Relaxed surfaces of Ni2V4MoO15 (P-1)

Miller indices refer to the conventional cell with roughly a = 4.8 Å, b = 7.1 Å, c = 14.8 Å, alpha = 102.1°, beta = 90.2°, gamma = 94.8°. A slab's termination, or an adsorbate's site, needn't be the most stable one. Unless it was free, the lattice is the bulk crystal's, which may come from another functional.

A (110) slab (6 Mo, 12 Ni, 90 O and 24 V atoms), relaxed in r2SCAN+rVV10 with the first 50 atoms held:
132
Lattice="8.9754 0 0 -2.1811 14.3446 0 0 0 27.7406" pbc="T T F"
O 7.796 7.533 11.738
O 1.151 10.979 11.759
O -0.702 4.924 11.97
O 1.793 7.709 11.957
O -0.06 1.654 12.168
O 2.27 5.099 12.189
O 0.938 13.791 12.277
O 2.873 2.357 12.423
V 5.871 2.883 12.817
O 3.883 9.752 12.823
V 1.155 12.044 12.971
O 3.149 12.454 12.982
O 4.767 4.143 13.176
V 2.071 6.71 13.201
O 4.125 7.064 13.191
O 5.197 1.351 13.293
Mo 3.054 0.744 13.522
V 2.532 3.895 13.508
Ni 7.308 10.476 13.597
O 5.683 11.627 13.599
O -0.353 11.945 13.636
O 7.233 3.098 13.782
O 0.508 6.394 13.828
Ni 7.792 7.528 13.77
O 6.178 8.735 13.778
O 6.623 5.896 13.913
O 0.953 3.555 13.963
Ni -0.662 4.762 13.971
O -0.102 9.191 13.958
O 7.484 0.344 14.105
O 1.448 0.663 14.142
Ni -0.177 1.814 14.143
V 4.598 8.395 14.233
Mo 4.077 11.546 14.219
O 1.934 10.939 14.448
O 3.006 5.226 14.549
V 5.06 5.58 14.539
O 2.364 8.147 14.565
V 5.976 0.246 14.769
O 1.801 14.181 14.759
O 3.248 2.538 14.917
V 1.26 9.407 14.924
O 4.257 9.933 15.318
O 4.011 12.843 15.464
O 4.86 7.191 15.552
O 7.191 10.636 15.573
O 5.337 4.581 15.783
O 7.833 7.366 15.771
O 5.98 1.311 15.981
O -0.665 4.756 16.002
O 0.2 3.255 7.387
O 3.956 11.464 7.635
O 4.631 8.144 8.017
O 5.159 5.505 8.345
O 3.812 14.199 8.376
O 5.845 2.778 8.696
V -0.12 3.251 8.929
V 3.96 12.38 8.909
O 6.019 12.75 8.989
V 4.893 7.129 9.182
O 7.677 4.551 9.311
O 6.943 7.664 9.289
O 8.125 1.684 9.42
Mo 5.988 1.134 9.641
V 5.489 4.328 9.572
O -0.526 11.77 9.605
O 2.446 12.198 9.612
O 3.258 6.761 9.78
O 1.336 3.496 9.862
O 0.123 9.095 9.917
Ni 1.175 10.806 9.875
O 0.566 6.253 10.041
O 3.892 3.956 10.098
Ni 1.669 7.87 10.062
O 2.714 9.53 10.135
O 1.47 0.828 10.235
O 4.344 1.109 10.221
Ni 2.293 5.139 10.222
Mo 6.869 11.964 10.314
Ni 2.789 2.256 10.399
O 4.83 11.237 10.41
V 7.538 8.681 10.509
O 6.006 5.651 10.69
V 7.948 5.797 10.66
O 5.114 8.468 10.718
O 6.913 0.21 10.883
V -0.071 0.71 10.86
V 4.111 9.762 11.075
O 6.205 2.895 11.162
O 7.056 10.265 11.305
O -2.003 13.252 11.518
O -2.023 13.382 16.222
O 0.075 2.024 16.436
O 0.926 9.395 16.579
V 3.02 2.529 16.665
V 7.202 11.58 16.881
O 0.218 12.08 16.858
O 2.015 3.822 17.024
V -0.817 6.493 17.081
O 1.125 6.64 17.05
V -0.405 3.609 17.232
O 2.301 1.053 17.329
Ni 4.342 10.034 17.341
Mo 0.262 0.326 17.426
Ni 4.837 7.15 17.518
O 2.787 11.181 17.519
O 5.661 11.463 17.506
O 4.417 2.76 17.606
O 3.239 8.334 17.643
Ni 5.462 4.42 17.678
O 6.565 6.037 17.699
O 7.009 3.195 17.824
Ni 5.956 1.484 17.865
O 5.795 8.794 17.878
O 3.873 5.529 17.96
O 4.685 0.092 18.129
O 7.657 0.519 18.136
Mo 1.144 11.156 18.1
V 1.642 7.962 18.168
O -0.994 10.605 18.321
O -0.547 7.738 18.43
O 0.187 4.628 18.451
V 2.238 5.161 18.558
V 7.251 9.039 18.812
O -1.069 13.885 18.752
V 0.99 14.254 18.832
O 1.286 9.512 19.045
O 1.972 6.785 19.395
O 1.137 12.435 19.364
O 2.499 4.147 19.724
O 3.175 0.826 20.105
O 6.93 9.034 20.354

A (001) slab (2 Mo, 4 Ni, 30 O and 8 V atoms), relaxed in r2SCAN+rVV10:
44
Lattice="4.8249 0 0 -0.6362 7.1228 0 0 0 28.2077" pbc="T T F"
O 1.716 1.159 7.373
O 2.794 3.633 7.751
O 0.54 5.81 8.225
Mo 2.547 1.925 8.599
V 1.816 4.853 8.649
O 4.091 1.12 8.665
O 1.029 3.375 9.444
O 2.84 5.714 9.573
Ni -0.416 6.846 9.755
O 1.779 0.997 10.181
O 3.414 2.894 10.685
V 0.111 3.653 10.922
O 0.177 5.345 11.065
O 4.087 0.379 11.514
V 2.723 1.316 11.783
O 0.985 2.916 12.163
O 2.843 4.881 12.727
Ni -0.479 6.185 12.736
O 1.748 0.273 12.89
O 3.146 2.263 13.231
V 1.914 3.907 13.656
O 0.469 4.817 13.887
O 3.394 6.92 14.322
V 2.586 0.706 14.554
O 1.354 2.351 14.979
O 2.752 4.341 15.32
Ni -0.482 5.551 15.474
O 1.02 6.856 15.483
O 3.516 1.697 16.047
V 1.777 3.298 16.427
O 0.413 4.235 16.696
O 3.687 6.391 17.145
V 4.389 0.961 17.288
O 1.086 1.719 17.525
O 2.721 3.616 18.028
Ni 4.28 4.89 18.454
O 1.024 6.022 18.636
O 3.471 1.238 18.765
O 0.409 3.493 19.544
Mo 1.953 2.688 19.611
V 2.048 6.883 19.561
O 3.324 5.927 19.985
O 1.705 0.981 20.459
O 2.784 3.455 20.836

A (001) slab (4 Mo, 8 Ni, 60 O and 16 V atoms), relaxed in r2SCAN+rVV10 with the first 50 atoms held:
88
Lattice="4.8249 0 0 -0.6362 7.1228 0 0 0 42.4947" pbc="T T F"
O 3.191 2.323 13.249
V 1.908 3.928 13.601
O 0.44 4.772 13.86
O 3.422 6.963 14.348
V 2.59 0.683 14.606
O 1.306 2.289 14.958
O 2.716 4.295 15.296
Ni 4.324 5.524 15.472
O 1.068 6.778 15.49
O 3.386 1.664 16.16
V 1.747 3.223 16.377
O 0.402 4.182 16.675
O 3.698 6.405 17.146
V 4.253 0.937 17.447
O 0.972 1.727 17.603
O 2.703 3.526 18.006
Ni 4.274 4.874 18.393
O 1.07 5.97 18.729
O 3.357 1.1 18.93
Mo 1.83 2.629 19.514
O 0.357 3.523 19.54
O 3.4 5.861 19.86
V 1.95 6.65 19.899
O 1.352 1.093 20.308
O 2.762 3.261 20.918
O 1.409 5.962 21.577
O 3.454 1.007 22.187
V 2.221 2.573 22.596
O 0.771 3.361 22.635
O 3.813 5.699 22.955
Mo 2.34 6.594 22.981
O 1.449 1 23.564
O 3.1 3.253 23.765
Ni -0.103 4.348 24.102
O 1.467 5.697 24.489
O 3.835 0.373 24.892
V 0.554 1.162 25.048
O 0.473 2.817 25.349
O 3.768 5.04 25.82
V 2.424 6 26.118
O 1.42 0.436 26.335
O 3.103 2.445 27.005
Ni -0.154 3.699 27.022
O 1.455 4.927 27.199
O 2.864 6.934 27.537
V 2.217 1.416 27.888
O 0.748 2.26 28.147
O 3.731 4.451 28.635
V 2.262 5.295 28.894
O 0.979 6.9 29.245
O 1.759 1.196 7.384
O 2.843 3.667 7.767
O 0.582 5.85 8.236
Mo 2.588 1.957 8.615
O 4.133 1.155 8.679
V 1.863 4.895 8.652
O 1.055 3.417 9.436
O 2.879 5.753 9.588
Ni -0.376 6.889 9.775
O 1.819 1.038 10.194
O 3.449 2.94 10.69
V 0.146 3.682 10.911
O 0.197 5.371 11.084
O 4.119 0.43 11.538
V 2.75 1.362 11.825
O 1.041 2.913 12.134
O 2.812 4.953 12.716
Ni -0.467 6.222 12.746
O 1.779 0.297 12.913
O 3.027 1.803 29.581
Ni -0.187 3.001 29.749
O 1.358 4.27 29.779
O 3.13 6.309 30.36
V 2.056 0.738 30.67
O 0.688 1.669 30.957
O 3.973 3.852 31.411
V 4.024 5.54 31.584
O 0.722 6.283 31.805
O 2.987 1.062 32.301
Ni 4.547 2.333 32.72
O 1.292 3.47 32.906
O 3.115 5.805 33.059
O 0.674 0.945 33.815
V 2.308 4.327 33.842
Mo 2.219 0.142 33.88
O 3.588 3.373 34.259
O 1.328 5.555 34.727
O 3.048 0.904 35.111
